Relaxed structures from a DFT study of the gas-phase reaction Zr(N(CH3)2)4 + Si(OH)(NH2)3 → Zr(OSi(NH2)3)(N(CH3)2)3 + HN(CH3)2; second reactant: a molecular model of a silanol on nitride, surface modeled: silicon nitride

They can include metastable forms and fragments. Learned potentials proposed many of the starting structures.

A free molecule (6 C, 24 H, 6 N, 1 O, 1 Si and 1 Zr atoms, singlet), relaxed in ωB97X-D3(BJ):
39
pbc="F F F"
Zr 0.141 0.141 0.209
C 2.704 0.139 -1.629
H 1.938 -0.207 -2.342
H 3.493 -0.641 -1.58
H 3.172 1.042 -2.07
N 2.121 0.412 -0.334
C 3.106 0.926 0.6
H 3.566 1.869 0.238
H 2.639 1.135 1.576
H 3.931 0.205 0.77
C -2.53 1.309 -0.79
H -3.416 0.695 -1.054
H -2.55 1.472 0.299
H -2.662 2.294 -1.281
N -1.29 0.668 -1.184
C -1.222 0.451 -2.611
H -1.341 1.395 -3.179
H -2.011 -0.243 -2.971
H -0.248 0.023 -2.899
C 0.136 2.859 1.326
H 0.938 3.319 1.938
H -0.762 3.503 1.409
H 0.469 2.903 0.272
N -0.135 1.49 1.719
C -0.583 1.356 3.084
H 0.172 1.735 3.804
H -0.773 0.296 3.311
H -1.519 1.922 3.269
N 0.289 -2.056 -1.042
H -0.077 -2.243 -1.965
H 1.272 -2.301 -1.026
Si -0.664 -2.675 0.328
N -2.218 -2.892 -0.363
H -2.925 -3.352 0.191
H -2.618 -2.12 -0.879
N -0.18 -4.147 1.025
H -0.327 -5.049 0.605
H 0.367 -4.174 1.868
O -0.404 -1.459 1.358

The products' complex (8 C, 31 H, 7 N, 1 O, 1 Si and 1 Zr atoms, singlet), relaxed in ωB97X-D3(BJ):
49
pbc="F F F"
Zr 0.249 -0.446 0.039
C 2.387 0.055 2.186
H 2.651 -0.927 1.763
H 3.295 0.692 2.153
H 2.136 -0.106 3.255
N 1.286 0.644 1.453
C 0.857 1.901 2.021
H 1.653 2.676 1.986
H 0.557 1.796 3.083
H -0.018 2.298 1.481
C 1.528 2.3 -1.4
H 2.168 1.601 -1.959
H 1.492 3.258 -1.952
H 1.979 2.461 -0.413
N 0.201 1.699 -1.246
C -0.46 1.511 -2.542
H -1.468 1.104 -2.386
H -0.537 2.458 -3.108
H 0.122 0.795 -3.139
C 2.77 -1.276 -1.637
H 3.133 -2.324 -1.594
H 3.245 -0.727 -0.807
H 3.152 -0.84 -2.584
N 1.333 -1.192 -1.537
C 0.636 -1.921 -2.572
H -0.457 -1.846 -2.427
H 0.891 -3.001 -2.571
H 0.859 -1.534 -3.589
C -0.513 -2.175 2.333
H -0.872 -1.149 2.53
H -1.4 -2.843 2.346
H 0.127 -2.461 3.193
N 0.204 -2.234 1.076
C 0.752 -3.54 0.814
H 1.289 -3.54 -0.147
H -0.032 -4.324 0.764
H 1.469 -3.857 1.601
N -4.096 0.719 -0.973
H -4.982 1.199 -0.905
H -4.22 -0.203 -1.365
Si -2.907 0.903 0.265
N -3.295 0.605 1.918
H -4.046 1.103 2.371
H -3.235 -0.344 2.254
N -2.497 2.587 0.214
H -2.865 3.165 -0.526
H -2.393 3.101 1.076
O -1.726 -0.123 -0.113
H -0.4 2.299 -0.683

The reactants' complex (8 C, 31 H, 7 N, 1 O, 1 Si and 1 Zr atoms, singlet), relaxed in ωB97X-D3(BJ):
49
pbc="F F F"
Zr 0.112 0.393 0.116
C 0.935 2.277 2.251
H -0.168 2.225 2.229
H 1.25 2.055 3.291
H 1.216 3.329 2.036
N 1.512 1.352 1.295
C 2.952 1.406 1.299
H 3.377 1.153 2.293
H 3.333 2.417 1.039
H 3.369 0.697 0.57
C 0.341 3.114 -1.25
H 0.286 3.338 -2.335
H 0.153 4.064 -0.709
H 1.374 2.809 -1.021
N -0.597 2.076 -0.864
C -1.963 2.481 -1.105
H -2.678 1.739 -0.714
H -2.202 3.443 -0.608
H -2.183 2.615 -2.185
C 2.23 -1.818 -0.22
H 2.406 -2.68 -0.892
H 1.609 -2.186 0.615
H 3.21 -1.515 0.198
N 1.559 -0.721 -0.899
C 2.351 -0.157 -1.981
H 1.822 0.697 -2.435
H 2.541 -0.893 -2.787
H 3.338 0.205 -1.632
C -0.264 -1.016 2.847
H 0.816 -1.102 2.651
H -0.383 -0.368 3.739
H -0.64 -2.023 3.126
N -0.949 -0.476 1.689
C -2.357 -0.26 1.948
H -2.835 0.287 1.117
H -2.52 0.351 2.859
H -2.919 -1.207 2.084
N -1.675 -0.72 -1.284
H -2.574 -0.537 -0.852
H -1.638 -0.174 -2.14
Si -1.43 -2.455 -1.583
N -2.558 -3.267 -2.558
H -3.437 -3.615 -2.217
H -2.416 -3.41 -3.544
N -1.536 -3.064 0
H -1.259 -2.46 0.765
H -1.47 -4.047 0.206
O -0.035 -2.492 -2.432
H 0.596 -1.859 -2.018

The products' complex (8 C, 31 H, 7 N, 1 O, 1 Si and 1 Zr atoms, singlet), relaxed in ωB97X-D3(BJ):
49
pbc="F F F"
Zr 0.348 0.051 -0.046
C 1.181 1.506 2.594
H 2.166 1.222 2.186
H 1.152 2.614 2.656
H 1.134 1.124 3.636
N 0.119 0.979 1.77
C -1.203 1.33 2.243
H -1.34 2.428 2.31
H -1.416 0.913 3.249
H -1.975 0.954 1.549
C 0.333 1.626 -2.61
H -0.546 2.01 -3.17
H 1.229 2.148 -3.005
H 0.439 0.558 -2.869
N 0.191 1.792 -1.177
C 0.099 3.18 -0.792
H -0.007 3.265 0.3
H 0.999 3.758 -1.092
H -0.771 3.691 -1.258
C 2.689 -1.724 -1.152
H 3.067 -1.596 -2.187
H 1.843 -2.43 -1.21
H 3.5 -2.218 -0.575
N 2.274 -0.471 -0.567
C 3.316 0.532 -0.593
H 2.936 1.493 -0.208
H 3.689 0.719 -1.621
H 4.191 0.245 0.027
C 1.485 -2.167 2.194
H 2.432 -2.024 1.657
H 1.38 -1.352 2.925
H 1.507 -3.128 2.74
N 0.368 -2.089 1.248
C -0.927 -2.297 1.907
H -1.725 -2.272 1.153
H -1.091 -1.48 2.624
H -0.966 -3.257 2.454
N -2.908 0.909 -1.011
H -3.804 1.326 -1.211
H -2.147 1.567 -1.134
Si -2.59 -0.725 -1.467
N -2.622 -1.213 -3.117
H -3.456 -1.085 -3.669
H -1.79 -1.092 -3.674
N -3.871 -1.603 -0.741
H -4.252 -1.346 0.154
H -4.069 -2.556 -0.997
O -1.073 -1.012 -0.96
H 0.479 -2.803 0.535

The reactants' complex (8 C, 31 H, 7 N, 1 O, 1 Si and 1 Zr atoms, singlet), relaxed in ωB97X-D3(BJ):
49
pbc="F F F"
Zr 0.396 -0.122 -0.13
C 0.003 0.937 2.743
H -0.676 0.069 2.742
H 0.912 0.661 3.314
H -0.515 1.741 3.301
N 0.316 1.341 1.38
C 1.165 2.523 1.352
H 2.098 2.377 1.93
H 0.65 3.408 1.776
H 1.449 2.772 0.317
C 0.618 1.995 -2.389
H 1.494 2.644 -2.594
H 0.017 1.97 -3.325
H 0.018 2.518 -1.623
N 1.017 0.681 -1.939
C 1.918 0.037 -2.87
H 2.231 -0.944 -2.481
H 1.45 -0.124 -3.863
H 2.836 0.638 -3.04
C 2.592 -2.441 0.217
H 3.317 -2.646 -0.6
H 1.718 -3.086 0.052
H 3.081 -2.758 1.161
N 2.201 -1.052 0.243
C 3.353 -0.18 0.355
H 3.055 0.879 0.298
H 4.082 -0.353 -0.464
H 3.893 -0.319 1.313
C -0.557 -2.62 1.419
H 0.038 -2.046 2.15
H -1.552 -2.813 1.874
H -0.063 -3.606 1.308
N -0.646 -1.905 0.163
C -1.249 -2.699 -0.885
H -1.177 -2.183 -1.858
H -2.323 -2.911 -0.698
H -0.743 -3.678 -1.009
N -4.492 1.767 -0.333
H -5.272 1.194 -0.603
H -4.65 2.754 -0.446
Si -3.003 1.14 0.189
N -1.862 0.558 -1.038
H -2.197 -0.277 -1.506
H -1.681 1.248 -1.759
N -3.277 -0.302 1.049
H -2.549 -1.004 1.055
H -3.904 -0.357 1.835
O -2.234 2.41 0.867
H -1.293 2.162 1.05
